Relaxed surfaces of Y5Hf3N8 (R-3m)

Miller indices refer to the conventional cell with roughly a = 6.7 Å, c = 16.6 Å. A slab's termination, or an adsorbate's site, needn't be the most stable one. Unless it was free, the lattice is the bulk crystal's, which may come from another functional.

A (01-12) slab (9 Hf, 24 N and 15 Y atoms), relaxed in r2SCAN with the first 16 atoms held:
48
Lattice="6.6771 0 0 0 6.7158 0 0 0 27.2986" pbc="T T F"
N 1.608 5.013 12.385
N 5.069 5.013 12.385
Y 0 0.039 12.472
Y 3.339 0.039 12.472
Hf 0 3.396 12.472
Y 3.339 3.396 12.472
N 1.608 1.78 12.559
N 5.069 1.78 12.559
N 0 0.181 14.84
Hf 1.669 1.737 14.839
Hf 5.008 1.737 14.839
N 0 3.31 14.765
N 3.339 3.292 14.839
Y 1.669 5.095 14.839
Y 5.008 5.095 14.839
N 3.339 0.164 14.914
Y 0 0.004 7.718
Y 3.339 3.368 7.723
N 1.75 1.602 7.752
N 4.927 1.602 7.752
Y 0 3.368 7.792
N 1.736 5.111 7.856
N 4.941 5.111 7.856
Hf 3.339 0.01 7.954
N 3.339 6.636 10.031
Y 1.657 1.714 10.135
Y 5.02 1.714 10.135
N 0 3.488 10.129
N 3.339 3.499 10.059
Hf 1.65 5.043 10.113
Hf 5.027 5.043 10.113
N 0 6.61 10.057
Y 0 0.096 17.193
Hf 3.339 0.12 17.19
N 1.734 1.69 17.186
N 4.943 1.69 17.186
Y 0 3.399 17.171
Y 3.339 3.413 17.193
N 1.724 5.171 17.322
N 4.953 5.171 17.322
Hf 1.671 5.128 19.403
Hf 5.006 5.128 19.403
N 3.339 6.69 19.477
Y 1.671 1.766 19.573
Y 5.006 1.766 19.573
N 0 3.588 19.564
N 3.339 3.598 19.605
N 0 6.666 19.604
